Relaxed point defects in Sb2O5 (C2221)

Each is one defect in a periodic cell, named by the atoms that it adds and removes. Nearby atoms may have rearranged, and its site needn't be the most stable one. Unless it was free, the lattice is the bulk crystal's, which may come from another functional.

O in place of one Sb atom (O61Sb23, charge -1, atomic moments summing to 1.7 μB), loosely relaxed in r2SCAN:
84
Lattice="0 0 9.5563 -7.6767 -7.3632 0 7.6767 -7.3632 0" pbc="T T T"
O 0.851 -4.404 0.048
O -4.434 -7.242 0.069
O -4.264 -4.419 0.089
O -1.559 -5.599 0.176
O 3.35 -5.646 0.181
O 0.817 -13.173 0.402
Sb 5.059 -5.989 0.99
O 0.002 -12.393 1.19
Sb 0 -6.091 1.198
Sb -2.518 -4.22 1.177
Sb 2.519 -4.22 1.214
Sb -5.057 -5.995 1.399
O -0.811 -13.171 1.982
O -3.35 -5.646 2.21
O 1.559 -5.597 2.216
O 4.437 -7.238 2.318
O -0.851 -4.404 2.342
O 4.266 -4.416 2.301
O 4.296 -10.236 2.39
O -0.788 -7.348 2.396
O 1.893 -11.893 2.483
O -0.944 -10.212 2.536
O -5.893 -7.342 2.472
O 1.679 -2.9 2.461
O 1.603 -9.1 2.585
O -3.565 -9.044 2.636
O -0.927 -1.7 2.593
Sb -0.039 -8.709 3.535
Sb 5.121 -8.587 3.497
Sb 2.58 -10.474 3.567
Sb -2.566 -10.436 3.577
Sb -0.012 -3.102 3.606
Sb -5.133 -8.627 3.662
O 3.543 -9.038 4.507
O 0.945 -1.729 4.623
O -4.272 -10.285 4.747
O 0.882 -10.306 4.739
O -1.605 -9.083 4.667
O 0.764 -7.42 4.745
O 5.897 -7.337 4.724
O -1.696 -2.932 4.729
O -1.7 -11.812 4.787
O -4.33 -7.354 4.846
O 0.854 -4.446 4.814
O 3.496 -5.628 4.948
O -4.22 -4.398 4.868
O 0.982 -13.01 5.019
O -1.584 -5.668 4.994
Sb 5.107 -6.057 5.917
Sb -0.001 -11.612 5.974
Sb 0 -6.167 5.968
Sb -5.107 -6.058 6.028
Sb -2.53 -4.263 5.974
Sb 2.529 -4.263 5.969
O -0.982 -13.012 6.928
O 1.584 -5.671 6.946
O -3.496 -5.628 6.995
O 4.328 -7.354 7.1
O -0.854 -4.447 7.128
O 4.219 -4.399 7.076
O 1.7 -11.809 7.162
O -0.881 -10.305 7.211
O 4.272 -10.283 7.196
O -0.77 -7.408 7.199
O -5.899 -7.334 7.223
O 1.691 -2.935 7.215
O 1.598 -9.084 7.292
O -0.945 -1.731 7.321
O -3.553 -9.044 7.431
Sb 5.136 -8.624 8.285
Sb 0.01 -3.105 8.339
Sb -2.585 -10.471 8.375
Sb 2.577 -10.441 8.37
Sb 0.022 -8.692 8.412
Sb -5.125 -8.588 8.447
O 3.566 -9.043 9.308
O 0.923 -1.699 9.35
O 0.948 -10.196 9.411
O -1.616 -9.091 9.353
O -1.894 -11.887 9.46
O 0.787 -7.344 9.55
O 5.893 -7.338 9.473
O -1.681 -2.9 9.484
O -4.3 -10.236 9.554

O in place of one Sb atom (O61Sb23, charge -3), loosely relaxed in r2SCAN:
84
Lattice="0 0 9.5563 -7.6767 -7.3632 0 7.6767 -7.3632 0" pbc="T T T"
O -4.442 -7.26 0.088
O -4.271 -4.385 0.068
O 0.873 -4.415 0.053
O 3.387 -5.694 0.247
O -1.547 -5.588 0.156
O 0.839 -13.124 0.372
Sb 5.156 -5.975 0.998
O 0 -12.29 1.189
Sb -0.001 -6.092 1.194
Sb -2.556 -4.242 1.158
Sb 2.555 -4.244 1.231
Sb -5.155 -5.977 1.392
O -0.836 -13.121 2.014
O -3.387 -5.693 2.143
O 1.545 -5.589 2.233
O 4.444 -7.258 2.302
O -0.873 -4.414 2.335
O 4.271 -4.386 2.321
O 4.302 -10.25 2.398
O -0.793 -7.333 2.397
O -0.94 -10.206 2.502
O -5.923 -7.375 2.471
O 1.677 -2.912 2.452
O 1.926 -11.929 2.618
O 1.618 -9.064 2.633
O -3.574 -9.027 2.631
O -0.914 -1.703 2.596
Sb -0.071 -8.731 3.525
Sb 5.127 -8.584 3.486
Sb 2.575 -10.461 3.587
Sb -2.524 -10.397 3.566
Sb -0.01 -3.12 3.592
Sb -5.135 -8.628 3.662
O 3.577 -9.056 4.53
O 0.947 -1.757 4.628
O -4.272 -10.286 4.734
O -1.635 -9.025 4.677
O 0.747 -7.414 4.718
O 5.893 -7.345 4.734
O -1.683 -2.942 4.731
O -1.703 -11.801 4.796
O 0.883 -10.305 4.767
O -4.343 -7.344 4.845
O 0.847 -4.458 4.807
O 3.483 -5.644 4.936
O -4.207 -4.393 4.9
O 0.976 -13.036 5.036
O -1.587 -5.666 5.011
Sb 5.102 -6.043 5.908
Sb 2.526 -4.258 5.95
Sb -0.001 -11.622 5.973
Sb -0.001 -6.196 5.972
Sb -5.103 -6.043 6.037
Sb -2.528 -4.258 5.996
O -0.978 -13.035 6.911
O 1.585 -5.666 6.934
O -3.484 -5.645 7.009
O 4.205 -4.393 7.045
O 1.702 -11.801 7.149
O 4.341 -7.343 7.1
O -0.848 -4.458 7.137
O -0.885 -10.305 7.178
O 4.27 -10.287 7.212
O -0.749 -7.414 7.227
O -5.893 -7.346 7.212
O 1.68 -2.943 7.214
O 1.634 -9.025 7.268
O -0.949 -1.757 7.317
O -3.581 -9.058 7.414
Sb 5.135 -8.627 8.283
Sb -2.577 -10.46 8.358
Sb 2.524 -10.397 8.38
Sb 0.069 -8.73 8.419
Sb 0.008 -3.121 8.353
Sb -5.128 -8.584 8.461
O -1.927 -11.927 9.328
O -1.62 -9.063 9.31
O 3.572 -9.024 9.314
O 0.912 -1.703 9.349
O 0.94 -10.205 9.443
O -4.306 -10.251 9.546
O 5.922 -7.373 9.474
O 0.791 -7.333 9.548
O -1.679 -2.911 9.493

O in place of one Sb atom (O61Sb23, charge -2, atomic moments summing to 0.9 μB), loosely relaxed in r2SCAN:
84
Lattice="0 0 9.5563 -7.6767 -7.3632 0 7.6767 -7.3632 0" pbc="T T T"
O 0.859 -4.408 0.048
O -4.448 -7.245 0.06
O -4.269 -4.414 0.079
O 3.373 -5.654 0.189
O -1.561 -5.593 0.175
O 0.817 -13.144 0.387
Sb 5.08 -5.982 1.009
O 0 -12.331 1.192
Sb -0.001 -6.097 1.194
Sb -2.536 -4.224 1.172
Sb 2.535 -4.225 1.217
Sb -5.08 -5.982 1.38
O -0.816 -13.141 2.001
O -3.374 -5.653 2.201
O 1.559 -5.593 2.214
O 4.448 -7.244 2.33
O -0.86 -4.407 2.341
O 4.268 -4.413 2.31
O 4.29 -10.243 2.399
O -0.8 -7.339 2.391
O 1.674 -2.899 2.447
O 1.871 -11.891 2.497
O -0.938 -10.233 2.509
O -5.896 -7.346 2.455
O 1.607 -9.071 2.625
O -3.575 -9.048 2.617
O -0.926 -1.702 2.598
Sb -0.079 -8.73 3.524
Sb 5.125 -8.598 3.513
Sb 2.562 -10.464 3.577
Sb -2.526 -10.408 3.571
Sb -5.13 -8.63 3.649
Sb -0.008 -3.112 3.6
O 3.559 -9.054 4.53
O 0.948 -1.732 4.614
O -4.269 -10.293 4.731
O -1.64 -9.033 4.675
O 0.742 -7.414 4.714
O 5.9 -7.339 4.732
O -1.69 -2.931 4.733
O -1.7 -11.815 4.798
O 0.88 -10.316 4.757
O -4.34 -7.351 4.835
O 0.854 -4.447 4.81
O -4.219 -4.402 4.866
O 0.973 -13.032 5.015
O -1.582 -5.658 5.006
O 3.495 -5.643 4.955
Sb 5.11 -6.053 5.923
Sb -0.001 -11.626 5.973
Sb -0.001 -6.196 5.972
Sb -5.11 -6.053 6.022
Sb -2.534 -4.26 5.988
Sb 2.533 -4.26 5.958
O -0.974 -13.031 6.931
O 1.581 -5.658 6.939
O -3.495 -5.644 6.99
O 1.7 -11.814 7.147
O 4.34 -7.351 7.11
O -0.855 -4.446 7.135
O 4.219 -4.402 7.078
O -0.882 -10.316 7.188
O 4.267 -10.293 7.214
O -0.744 -7.413 7.231
O -5.9 -7.34 7.212
O 1.687 -2.931 7.212
O 1.638 -9.032 7.27
O -0.95 -1.733 7.331
O -3.561 -9.056 7.415
Sb 5.129 -8.63 8.296
Sb 0.006 -3.112 8.345
Sb -2.564 -10.464 8.368
Sb 2.524 -10.407 8.374
Sb 0.077 -8.73 8.42
Sb -5.126 -8.598 8.432
O -1.609 -9.07 9.319
O 3.573 -9.046 9.328
O 0.924 -1.701 9.346
O -1.871 -11.892 9.446
O 0.936 -10.231 9.436
O -4.292 -10.244 9.545
O 5.895 -7.346 9.49
O -1.677 -2.898 9.498
O 0.799 -7.339 9.554

Sb in place of one O atom (O59Sb25, charge +1), loosely relaxed in r2SCAN:
84
Lattice="0 0 9.5563 -7.6767 -7.3632 0 7.6767 -7.3632 0" pbc="T T T"
O -1.751 -11.717 0.031
O 0.896 -4.44 0.031
O 0.767 -12.905 0.094
O -4.191 -10.218 0.058
O 3.537 -5.606 0.215
O -1.613 -5.838 0.263
Sb -5.339 -6.137 1.07
Sb 0.155 -5.998 1.131
Sb -0.073 -11.534 1.159
Sb -2.609 -7.646 1.154
Sb 5.121 -6.112 1.182
Sb -2.589 -4.222 1.158
Sb 2.608 -4.205 1.216
O -3.483 -5.775 2.068
O -1.01 -12.931 2.186
O -0.851 -7.414 2.243
O 1.658 -5.618 2.229
O 1.664 -11.825 2.272
O -0.856 -4.482 2.283
O 4.198 -10.336 2.425
O -0.965 -10.212 2.418
O -6.003 -7.402 2.4
O 4.304 -7.371 2.368
O 4.239 -4.396 2.393
O 1.688 -2.906 2.465
O 1.514 -9.122 2.556
O -1.036 -1.773 2.562
O -3.529 -9.009 2.66
Sb 2.52 -10.497 3.559
Sb -0.023 -8.704 3.625
Sb -5.237 -8.634 3.64
Sb 5.074 -8.638 3.581
Sb -0.055 -3.126 3.578
Sb -2.601 -10.502 3.664
O 3.464 -9.092 4.541
O -1.653 -9.052 4.585
O 0.723 -7.291 4.644
O 0.859 -1.741 4.616
O 0.817 -10.298 4.727
O -4.301 -10.247 4.734
O -4.353 -7.34 4.726
O -1.743 -2.955 4.713
O -1.701 -11.797 4.846
O 5.872 -7.369 4.769
O -4.275 -4.465 4.793
O 0.831 -4.451 4.802
O 0.929 -12.986 4.956
O -1.632 -5.664 4.956
O 3.521 -5.597 4.951
Sb -5.146 -6.076 5.934
Sb -0.028 -6.078 5.941
Sb -0.018 -11.642 6.006
Sb 5.083 -6.103 5.97
Sb -2.583 -4.279 5.959
Sb 2.517 -4.264 5.974
O 1.573 -5.687 6.931
O -1.015 -13.002 6.982
O -3.556 -5.663 6.955
O 1.686 -11.796 7.108
O -5.958 -7.368 7.086
O -0.771 -7.389 7.136
O -0.88 -4.464 7.108
O 4.212 -4.424 7.104
O -0.872 -10.259 7.227
O 4.256 -10.293 7.165
O 4.291 -7.358 7.171
O 1.715 -2.941 7.194
O 1.666 -9.08 7.289
O -0.972 -1.712 7.315
O -3.532 -9.011 7.427
Sb -2.613 -10.459 8.316
Sb 2.592 -10.465 8.324
Sb 0.099 -8.638 8.293
Sb 5.137 -8.627 8.331
Sb 0.04 -3.083 8.278
Sb -5.111 -8.392 8.495
O 3.572 -9.111 9.344
O -1.529 -9.031 9.349
O 0.947 -1.749 9.339
O -1.666 -3.006 9.444
O 0.881 -10.217 9.473
O 0.826 -7.361 9.54
O 5.926 -7.369 9.544
O -4.255 -4.457 9.554

Sb in place of one O atom (O59Sb25, charge +3), loosely relaxed in r2SCAN:
84
Lattice="0 0 9.5563 -7.6767 -7.3632 0 7.6767 -7.3632 0" pbc="T T T"
O -1.678 -11.782 0.028
O 0.745 -7.377 0.022
O 0.816 -4.424 -0.001
O 3.531 -5.632 0.195
O 1.004 -12.996 0.253
O -1.73 -5.759 0.276
Sb -2.631 -4.187 1.04
Sb 5.146 -6.079 1.146
Sb 0.001 -6.019 1.111
Sb 0.024 -11.612 1.194
Sb -5.04 -6.067 1.2
Sb 2.547 -4.253 1.151
O -1.009 -12.922 2.213
O 1.55 -5.595 2.162
O 4.342 -7.351 2.341
O -0.965 -4.515 2.338
O 4.23 -4.33 2.305
O 1.675 -11.754 2.397
O 4.251 -10.355 2.413
O -5.943 -7.363 2.381
O -0.712 -7.328 2.443
O 1.648 -2.933 2.419
O -0.852 -10.21 2.481
O 1.689 -9.063 2.556
O -0.985 -1.784 2.578
O -3.532 -8.886 2.674
Sb -2.581 -10.445 3.545
Sb -2.57 -6.997 3.522
Sb 2.599 -10.478 3.57
Sb -5.316 -8.701 3.565
Sb 0.159 -8.675 3.599
Sb 5.134 -8.59 3.559
Sb -0.072 -3.195 3.578
O -1.684 -8.74 4.402
O 3.567 -9.107 4.562
O 0.85 -1.799 4.616
O -4.286 -10.234 4.674
O -4.385 -7.378 4.748
O 5.922 -7.315 4.744
O -4.198 -4.513 4.735
O -1.718 -3.004 4.726
O -1.698 -11.628 4.832
O 0.869 -10.233 4.75
O 0.828 -7.342 4.778
O 0.838 -4.491 4.818
O 3.55 -5.569 4.914
O 0.965 -12.946 4.961
O -1.607 -5.75 5.005
Sb -0.013 -11.584 5.984
Sb 0.069 -6.105 6.028
Sb 5.095 -6.072 5.952
Sb -5.176 -6.038 6.022
Sb -2.582 -4.227 6.007
Sb 2.569 -4.235 5.951
O -0.987 -12.977 6.923
O -3.515 -5.671 6.925
O 1.651 -5.623 6.985
O 1.687 -11.742 7.096
O -5.936 -7.392 7.105
O 4.295 -7.346 7.117
O -0.876 -4.472 7.093
O 4.241 -4.434 7.108
O -0.894 -10.249 7.186
O 4.221 -10.246 7.154
O -0.814 -7.347 7.169
O 1.685 -2.914 7.154
O -3.547 -9.113 7.335
O -0.998 -1.734 7.289
O 1.54 -9.013 7.355
Sb 2.534 -10.358 8.328
Sb -5.12 -8.624 8.338
Sb 5.127 -8.579 8.313
Sb 0.007 -3.069 8.285
Sb -2.582 -10.475 8.355
Sb -0.057 -8.64 8.374
O 3.557 -9.023 9.328
O 0.955 -1.72 9.308
O -1.649 -9.075 9.359
O -1.674 -2.928 9.45
O -4.275 -10.278 9.512
O 0.844 -10.254 9.512
O -4.322 -7.364 9.511
O 5.955 -7.332 9.504
O -4.277 -4.357 9.46

Sb in place of one O atom (O59Sb25, charge +5), loosely relaxed in r2SCAN:
84
Lattice="0 0 9.5563 -7.6767 -7.3632 0 7.6767 -7.3632 0" pbc="T T T"
O -1.75 -11.773 0.015
O 0.73 -7.342 0.035
O 0.731 -12.963 0.055
O -4.347 -7.377 0.08
O 3.489 -5.637 0.201
O -4.276 -4.556 0.159
O -1.842 -5.718 0.407
Sb -5.414 -6.112 0.999
Sb -2.51 -4 1.028
Sb -0.016 -5.975 1.106
Sb 2.537 -4.219 1.131
Sb -0.11 -11.547 1.159
Sb 5.081 -6.102 1.176
O -1.039 -12.917 2.195
O 1.523 -5.532 2.161
O 1.678 -11.87 2.262
O -0.941 -4.439 2.323
O 4.213 -4.314 2.302
O 4.283 -7.371 2.38
O 1.645 -2.854 2.384
O 4.246 -10.504 2.469
O -0.866 -10.192 2.473
O 1.664 -9.174 2.517
O -0.704 -7.286 2.462
O -5.814 -7.174 2.52
O -1.077 -1.781 2.567
O -3.514 -8.875 2.66
Sb -2.566 -6.99 3.469
Sb 2.559 -10.575 3.559
Sb -2.576 -10.448 3.554
Sb -5.271 -8.701 3.571
Sb 0.184 -8.658 3.595
Sb 5.089 -8.576 3.626
Sb -0.069 -3.133 3.577
O -1.674 -8.707 4.375
O 3.517 -9.188 4.55
O 0.839 -1.704 4.574
O 0.864 -10.275 4.726
O -4.282 -10.232 4.664
O -4.199 -4.567 4.731
O -1.719 -2.983 4.742
O -1.692 -11.628 4.837
O -4.322 -7.414 4.772
O 0.887 -7.347 4.772
O 5.908 -7.326 4.797
O 0.838 -4.451 4.797
O 3.564 -5.589 4.912
O 0.993 -12.953 4.971
O -1.611 -5.766 4.96
Sb 2.578 -4.246 5.917
Sb -0.009 -11.612 5.988
Sb -5.132 -6.058 6.009
Sb 0.078 -6.1 5.991
Sb 5.08 -6.078 5.998
Sb -2.566 -4.241 5.997
O -0.987 -12.986 6.946
O -3.49 -5.669 6.942
O 1.645 -5.598 6.968
O 1.719 -11.772 7.124
O -0.778 -7.35 7.145
O -0.859 -4.474 7.067
O 4.246 -4.404 7.091
O 1.736 -2.873 7.093
O 4.23 -10.315 7.223
O -0.841 -10.248 7.179
O 4.251 -7.364 7.156
O -5.887 -7.333 7.189
O -0.995 -1.713 7.242
O -3.468 -9.032 7.34
O 1.646 -9.018 7.443
Sb 0.067 -3.041 8.195
Sb -2.547 -10.453 8.323
Sb -5.063 -8.641 8.323
Sb 5.136 -8.6 8.306
Sb 2.541 -10.453 8.385
Sb -0.005 -8.62 8.359
O 0.989 -1.691 9.261
O -1.582 -9.094 9.359
O -1.567 -2.861 9.396
O -4.259 -10.255 9.474
O 0.863 -10.266 9.536
O 3.695 -9.295 9.46
O 5.899 -7.355 9.538
O 0.802 -4.39 9.521

Sb in place of one O atom (O59Sb25, charge +7), loosely relaxed in r2SCAN:
84
Lattice="0 0 9.5563 -7.6767 -7.3632 0 7.6767 -7.3632 0" pbc="T T T"
O -4.2 -10.253 0.043
O -4.47 -7.344 0.063
O -1.498 -11.798 0.211
O -1.572 -5.677 0.188
O 3.662 -5.545 0.155
Sb -0.032 -10.694 1.115
Sb 0.063 -6.15 1.1
Sb -2.509 -4.246 1.108
Sb 5.185 -6.056 1.209
Sb -5.032 -5.969 1.178
Sb 2.584 -4.276 1.189
O 1.495 -11.873 2.014
O 1.584 -5.622 2.177
O -3.535 -5.525 2.222
O -0.818 -13.203 2.284
O 4.19 -10.26 2.316
O 1.242 -9.381 2.346
O -0.793 -7.382 2.319
O 4.273 -7.327 2.332
O -0.86 -4.304 2.267
O -6.011 -7.244 2.439
O 4.285 -4.471 2.393
O 1.695 -2.857 2.487
O -1.028 -10.288 2.646
O -3.471 -9.132 2.573
O -0.927 -1.411 2.662
Sb 2.469 -10.564 3.465
Sb 4.896 -8.687 3.486
Sb -0.023 -3.11 3.541
Sb -0.066 -14.444 3.554
Sb -5.011 -8.68 3.553
Sb -2.656 -10.528 3.719
Sb -0.155 -8.583 3.657
O 3.272 -9.061 4.413
O 0.855 -1.363 4.423
O 0.818 -10.383 4.632
O -4.289 -7.294 4.627
O 5.918 -7.307 4.646
O -1.761 -2.848 4.586
O -1.676 -9.121 4.714
O 0.807 -7.363 4.75
O -4.33 -4.478 4.716
O 0.857 -13.176 4.825
O -1.661 -11.865 4.827
O -4.33 -10.209 4.812
O -1.533 -5.592 4.835
O 0.868 -4.284 4.839
O 3.599 -5.544 4.974
Sb -5.053 -6.126 5.928
Sb -0.012 -6.061 5.938
Sb -2.52 -4.268 5.856
Sb -0.02 -11.555 5.991
Sb 2.554 -4.269 6.016
Sb 5.123 -6.005 6.062
O 1.595 -5.678 6.924
O -3.481 -5.61 6.889
O -0.872 -13.023 6.951
O 1.714 -11.897 6.955
O 4.35 -10.257 6.994
O -0.85 -4.429 7.047
O 1.654 -9.155 7.091
O -5.845 -7.402 7.099
O -0.822 -7.353 7.12
O 4.392 -7.427 7.055
O -0.874 -10.261 7.231
O 4.306 -4.392 7.161
O 1.751 -2.912 7.2
O -0.887 -1.711 7.343
O -3.349 -8.977 7.588
Sb 2.731 -10.465 8.087
Sb 0.15 -8.602 8.164
Sb -5.107 -8.678 8.341
Sb 0.029 -3.131 8.334
Sb 5.236 -8.574 8.355
Sb -2.515 -10.49 8.479
O 1.062 -10.378 9.167
O 3.595 -9.123 9.195
O 0.999 -1.753 9.352
O -1.193 -9.304 9.541
O 0.891 -7.442 9.496
O -4.269 -4.472 9.492
O -1.663 -2.908 9.48
O 6.004 -7.292 9.553
O 0.911 -4.467 9.553

Sb in place of one O atom (O59Sb25, charge +2, atomic moments summing to 0.8 μB), loosely relaxed in r2SCAN:
84
Lattice="0 0 9.5563 -7.6767 -7.3632 0 7.6767 -7.3632 0" pbc="T T T"
O -1.748 -11.713 0.029
O 0.891 -4.434 0.03
O 0.78 -12.918 0.088
O -4.193 -10.186 0.072
O 3.534 -5.583 0.21
O -1.623 -5.844 0.271
Sb -5.33 -6.126 1.053
Sb 0.147 -6.009 1.134
Sb -0.069 -11.536 1.156
Sb -2.575 -7.684 1.163
Sb 5.116 -6.105 1.181
Sb -2.587 -4.237 1.152
Sb 2.605 -4.194 1.22
O -3.518 -5.804 2.036
O -1.001 -12.936 2.173
O 1.65 -5.606 2.225
O 1.667 -11.833 2.265
O -0.827 -7.417 2.256
O -0.867 -4.484 2.283
O 4.205 -10.365 2.414
O -0.958 -10.222 2.416
O -5.964 -7.407 2.362
O 4.302 -7.369 2.365
O 4.241 -4.395 2.392
O 1.686 -2.9 2.459
O 1.518 -9.142 2.555
O -1.038 -1.772 2.556
O -3.519 -9.017 2.66
Sb 2.523 -10.51 3.554
Sb -0.013 -8.707 3.628
Sb -5.228 -8.636 3.636
Sb 5.076 -8.634 3.578
Sb -0.058 -3.121 3.574
Sb -2.593 -10.51 3.667
O 3.466 -9.101 4.524
O -1.648 -9.055 4.581
O 0.731 -7.288 4.641
O 0.86 -1.727 4.6
O 0.824 -10.306 4.731
O -4.294 -10.239 4.74
O -4.354 -7.339 4.72
O -1.741 -2.949 4.714
O -1.696 -11.803 4.846
O 5.866 -7.368 4.773
O -4.273 -4.469 4.781
O 0.831 -4.436 4.799
O 0.928 -12.988 4.962
O -1.63 -5.658 4.958
O 3.524 -5.583 4.961
Sb -5.144 -6.074 5.929
Sb -0.025 -6.078 5.936
Sb -0.02 -11.642 6.011
Sb 5.082 -6.101 5.975
Sb -2.582 -4.273 5.958
Sb 2.515 -4.248 5.973
O 1.571 -5.669 6.93
O -1.02 -12.998 6.99
O -3.558 -5.656 6.951
O 1.683 -11.799 7.114
O -5.96 -7.358 7.094
O -0.766 -7.386 7.137
O -0.882 -4.463 7.113
O 4.211 -4.391 7.109
O -0.876 -10.253 7.224
O 4.25 -10.292 7.163
O 4.282 -7.354 7.178
O 1.714 -2.923 7.208
O 1.667 -9.086 7.293
O -0.978 -1.713 7.332
O -3.534 -8.957 7.481
Sb 2.588 -10.478 8.321
Sb -2.609 -10.446 8.324
Sb 0.103 -8.634 8.293
Sb 5.122 -8.629 8.335
Sb 0.028 -3.091 8.284
Sb -5.15 -8.406 8.489
O 3.565 -9.135 9.352
O -1.515 -9.039 9.354
O -1.679 -3.018 9.449
O 0.928 -1.746 9.353
O 0.881 -10.233 9.474
O 0.831 -7.366 9.544
O 5.913 -7.369 9.544
O -4.256 -4.483 9.544

Sb in place of one O atom (O59Sb25, charge +4, atomic moments summing to 0.8 μB), loosely relaxed in r2SCAN:
84
Lattice="0 0 9.5563 -7.6767 -7.3632 0 7.6767 -7.3632 0" pbc="T T T"
O -1.703 -11.781 0.025
O 0.733 -7.367 0.032
O -4.244 -4.431 0.075
O 0.908 -12.989 0.19
O 3.507 -5.635 0.199
O -1.812 -5.725 0.37
Sb -2.524 -4.037 1.037
Sb -0.013 -6.002 1.102
Sb 2.538 -4.236 1.143
Sb -0.031 -11.594 1.188
Sb -5.197 -6.117 1.159
Sb 5.116 -6.09 1.152
O -1.032 -12.923 2.211
O 1.529 -5.57 2.155
O 4.32 -7.37 2.347
O -0.956 -4.473 2.337
O 4.219 -4.315 2.299
O 1.672 -11.807 2.366
O 4.25 -10.426 2.447
O -6.002 -7.364 2.418
O -0.721 -7.306 2.446
O 1.642 -2.911 2.415
O -0.859 -10.204 2.48
O 1.677 -9.108 2.544
O -1.031 -1.794 2.573
O -3.537 -8.872 2.665
Sb -2.584 -10.441 3.548
Sb -2.583 -6.988 3.476
Sb 2.573 -10.517 3.577
Sb -5.307 -8.707 3.575
Sb 0.16 -8.666 3.593
Sb 5.118 -8.578 3.592
Sb -0.071 -3.169 3.591
O -1.692 -8.715 4.381
O 3.549 -9.14 4.558
O 0.842 -1.77 4.618
O -4.286 -10.231 4.672
O 0.864 -10.241 4.749
O -4.363 -7.369 4.727
O -4.202 -4.529 4.746
O -1.722 -2.997 4.737
O -1.693 -11.62 4.837
O 0.849 -7.346 4.769
O 5.929 -7.309 4.756
O 0.836 -4.484 4.807
O 3.563 -5.574 4.898
O 0.982 -12.937 4.97
O -1.618 -5.765 4.977
Sb 2.576 -4.251 5.933
Sb -0.004 -11.589 5.995
Sb 0.068 -6.108 6.006
Sb 5.1 -6.061 5.958
Sb -5.154 -6.043 6.02
Sb -2.575 -4.238 6.005
O -0.981 -12.979 6.933
O -3.501 -5.675 6.939
O 1.648 -5.622 6.97
O 1.709 -11.764 7.127
O -5.913 -7.392 7.104
O 4.275 -7.349 7.103
O -0.868 -4.477 7.08
O 4.246 -4.426 7.098
O 1.718 -2.903 7.117
O 4.23 -10.29 7.203
O -0.867 -10.247 7.188
O -0.792 -7.348 7.167
O -0.999 -1.723 7.245
O -3.502 -9.086 7.329
O 1.597 -9.034 7.406
Sb 0.043 -3.048 8.222
Sb -2.565 -10.469 8.344
Sb -5.086 -8.63 8.319
Sb 5.131 -8.572 8.286
Sb 2.55 -10.414 8.383
Sb -0.029 -8.639 8.367
O 0.974 -1.705 9.268
O -1.616 -9.085 9.359
O 3.629 -9.124 9.384
O -1.603 -2.857 9.414
O -4.271 -10.271 9.489
O 0.859 -10.264 9.537
O -4.326 -7.361 9.534
O 5.931 -7.326 9.496
O 0.796 -4.406 9.537

Sb in place of one O atom (O59Sb25, charge +6, atomic moments summing to 0.8 μB), loosely relaxed in r2SCAN:
84
Lattice="0 0 9.5563 -7.6767 -7.3632 0 7.6767 -7.3632 0" pbc="T T T"
O -4.177 -10.294 0.037
O 6.029 -7.282 0.008
O 0.915 -4.466 0.006
O -4.317 -7.466 0.111
O -1.47 -11.796 0.23
O -1.579 -5.681 0.168
O 3.672 -5.57 0.176
Sb -5.215 -5.994 0.951
Sb 0.002 -10.673 1.14
Sb 0.036 -6.133 1.116
Sb -2.579 -4.283 1.073
Sb 5.206 -6.054 1.228
Sb 2.592 -4.29 1.196
O 1.464 -11.787 2.08
O -3.719 -5.527 2.077
O 1.573 -5.625 2.182
O -0.82 -13.212 2.318
O 4.185 -10.27 2.309
O -0.822 -7.347 2.345
O 4.283 -7.336 2.333
O -0.9 -4.325 2.257
O 1.23 -9.307 2.37
O 4.29 -4.475 2.404
O -6.036 -7.273 2.474
O 1.693 -2.88 2.482
O -1.047 -10.25 2.636
O -3.486 -9.139 2.578
O -0.929 -1.431 2.659
Sb 2.452 -10.578 3.447
Sb -5.029 -8.664 3.545
Sb 4.894 -8.711 3.474
Sb -0.027 -3.135 3.528
Sb -0.051 -14.472 3.558
Sb -2.656 -10.514 3.722
Sb -0.164 -8.563 3.663
O 3.273 -9.08 4.406
O 0.842 -1.413 4.444
O 0.81 -10.372 4.64
O 5.919 -7.322 4.643
O -1.759 -2.858 4.582
O -1.684 -9.106 4.723
O -4.291 -7.331 4.676
O -4.324 -4.485 4.716
O 0.856 -13.19 4.845
O -1.664 -11.857 4.828
O -4.335 -10.218 4.807
O 0.799 -7.351 4.764
O -1.531 -5.585 4.843
O 0.871 -4.302 4.838
O 3.594 -5.557 4.976
Sb -5.045 -6.119 5.939
Sb -2.526 -4.261 5.856
Sb -0.01 -11.561 5.985
Sb -0.013 -6.048 5.951
Sb 5.13 -6.01 6.049
Sb 2.562 -4.269 6.02
O -0.869 -13.024 6.946
O 1.723 -11.872 6.949
O 1.599 -5.674 6.935
O -3.463 -5.614 6.888
O 4.363 -10.228 6.977
O -0.843 -4.412 7.048
O 1.655 -9.111 7.088
O 4.418 -7.425 7.062
O -0.824 -7.345 7.127
O -0.855 -10.272 7.237
O -5.808 -7.37 7.16
O 4.315 -4.423 7.167
O 1.765 -2.912 7.206
O -0.86 -1.695 7.355
O -3.332 -9.047 7.547
Sb 2.742 -10.415 8.075
Sb 0.145 -8.594 8.177
Sb 0.043 -3.12 8.349
Sb -5.052 -8.685 8.362
Sb 5.263 -8.565 8.367
Sb -2.49 -10.521 8.48
O 1.078 -10.324 9.177
O 3.601 -9.063 9.179
O -4.242 -4.419 9.383
O 1.033 -1.754 9.357
O -1.196 -9.304 9.541
O 0.868 -7.42 9.507
O -1.663 -2.915 9.482
